Relaxed structures from a DFT study of cyclo[C(CH2CH3)CH2CHCHCHCH] adsorbed on Ru(0001)

They can include metastable forms and reference structures, such as a clean host or a free molecule. Learned potentials proposed many of the starting structures, and made any amorphous part.

A slab (C8H11Ru64), relaxed in rev-vdW-DF2 with the first 32 atoms held:
83
Lattice="10.8425 0 0 -5.4212 9.3898 0 0 0 25" pbc="T T F"
Ru 0 1.565 6
Ru 2.711 1.565 6
Ru 5.421 1.565 6
Ru 8.132 1.565 6
Ru -1.355 3.912 6
Ru 1.355 3.912 6
Ru 4.066 3.912 6
Ru 6.777 3.912 6
Ru -2.711 6.26 6
Ru 0 6.26 6
Ru 2.711 6.26 6
Ru 5.421 6.26 6
Ru -4.066 8.607 6
Ru -1.355 8.607 6
Ru 1.355 8.607 6
Ru 4.066 8.607 6
Ru 1.355 0.783 8.138
Ru 4.066 0.783 8.138
Ru 6.777 0.783 8.138
Ru 9.487 0.783 8.138
Ru 0 3.13 8.138
Ru 2.711 3.13 8.138
Ru 5.421 3.13 8.138
Ru 8.132 3.13 8.138
Ru -1.355 5.477 8.138
Ru 1.355 5.477 8.138
Ru 4.066 5.477 8.138
Ru 6.777 5.477 8.138
Ru -2.711 7.825 8.138
Ru 0 7.825 8.138
Ru 2.711 7.825 8.138
Ru 5.421 7.825 8.138
Ru 1.364 8.608 10.246
Ru 0.004 1.558 10.282
Ru 2.713 1.564 10.282
Ru 5.42 1.567 10.252
Ru 8.131 1.558 10.269
Ru -1.351 3.908 10.278
Ru 1.363 3.902 10.281
Ru 4.078 3.911 10.282
Ru 6.784 3.904 10.26
Ru 2.714 6.249 10.257
Ru -2.702 6.257 10.259
Ru 0.011 6.254 10.265
Ru 5.427 6.258 10.264
Ru -4.059 8.6 10.282
Ru -1.349 8.605 10.262
Ru 4.065 8.597 10.267
Ru 1.365 0.775 12.335
Ru 4.044 0.805 12.333
Ru 9.51 0.792 12.329
Ru -0.001 3.13 12.335
Ru 2.719 3.125 12.335
Ru 8.145 3.15 12.326
Ru 5.421 3.155 12.324
Ru 1.361 5.433 12.337
Ru 4.093 5.449 12.328
Ru -1.375 5.457 12.324
Ru 6.791 5.473 12.329
Ru -2.731 7.811 12.325
Ru -0.004 7.814 12.345
Ru 5.454 7.828 12.324
Ru 6.794 0.799 12.387
Ru 2.738 7.807 12.392
C 1.513 7.217 14.399
C 0.284 9.369 14.437
C 6.947 0.696 14.543
C 0.245 7.922 14.468
H 1.479 6.129 14.606
H 3.94 6.053 14.646
C 2.787 7.878 14.563
H 4.767 0.514 14.658
H 9.096 0.457 14.768
H 6.864 1.72 14.925
H -0.612 7.423 14.928
H 4.885 7.526 14.93
C 2.732 9.32 15.048
C 3.912 7.045 15.156
H 2.72 9.333 16.162
C 3.796 6.796 16.666
H 2.836 6.315 16.913
H 4.605 6.134 17.005
H 3.867 7.732 17.239

A slab (C8H11Ru64), relaxed in rev-vdW-DF2 with the first 32 atoms held:
83
Lattice="10.8425 0 0 -5.4212 9.3898 0 0 0 25" pbc="T T F"
Ru 0 1.565 6
Ru 2.711 1.565 6
Ru 5.421 1.565 6
Ru 8.132 1.565 6
Ru -1.355 3.912 6
Ru 1.355 3.912 6
Ru 4.066 3.912 6
Ru 6.777 3.912 6
Ru -2.711 6.26 6
Ru 0 6.26 6
Ru 2.711 6.26 6
Ru 5.421 6.26 6
Ru -4.066 8.607 6
Ru -1.355 8.607 6
Ru 1.355 8.607 6
Ru 4.066 8.607 6
Ru 1.355 0.783 8.138
Ru 4.066 0.783 8.138
Ru 6.777 0.783 8.138
Ru 9.487 0.783 8.138
Ru 0 3.13 8.138
Ru 2.711 3.13 8.138
Ru 5.421 3.13 8.138
Ru 8.132 3.13 8.138
Ru -1.355 5.477 8.138
Ru 1.355 5.477 8.138
Ru 4.066 5.477 8.138
Ru 6.777 5.477 8.138
Ru -2.711 7.825 8.138
Ru 0 7.825 8.138
Ru 2.711 7.825 8.138
Ru 5.421 7.825 8.138
Ru 5.431 6.261 10.247
Ru 0.005 1.559 10.264
Ru 2.718 1.565 10.277
Ru 5.427 1.554 10.282
Ru 8.145 1.564 10.281
Ru -1.351 3.909 10.263
Ru 1.365 3.908 10.256
Ru 4.074 3.906 10.265
Ru 6.783 3.899 10.253
Ru -2.713 6.255 10.272
Ru 0.007 6.254 10.278
Ru 2.716 6.26 10.262
Ru -4.068 8.6 10.272
Ru -1.352 8.602 10.279
Ru 1.358 8.606 10.28
Ru 4.068 8.605 10.258
Ru 1.372 0.799 12.333
Ru 4.076 0.785 12.33
Ru 6.783 0.783 12.333
Ru 9.474 0.814 12.33
Ru 0.001 3.145 12.327
Ru 2.696 3.12 12.319
Ru 5.428 3.087 12.335
Ru 8.159 3.111 12.324
Ru -1.33 5.473 12.324
Ru 1.328 5.46 12.323
Ru 4.058 5.466 12.339
Ru -2.683 7.829 12.328
Ru 0.003 7.816 12.334
Ru 2.686 7.846 12.339
Ru 6.803 5.478 12.386
Ru 5.428 7.857 12.408
C 5.52 4.902 14.421
C 4.27 7.042 14.37
H 1.535 0.883 14.493
C 4.249 5.591 14.457
C 6.757 5.622 14.545
H 5.514 3.818 14.634
H 3.31 7.551 14.59
C 5.475 7.822 14.583
H 9.851 0.313 14.792
H 7.603 5.036 14.923
H 3.384 5.1 14.911
H -3.222 7.58 14.85
C 6.68 7.036 15.084
C 5.243 9.144 15.306
C 1.038 0.649 15.468
H 0.764 1.619 15.906
H 1.819 0.188 16.091
H 6.637 6.996 16.2
H 4.846 8.912 16.317
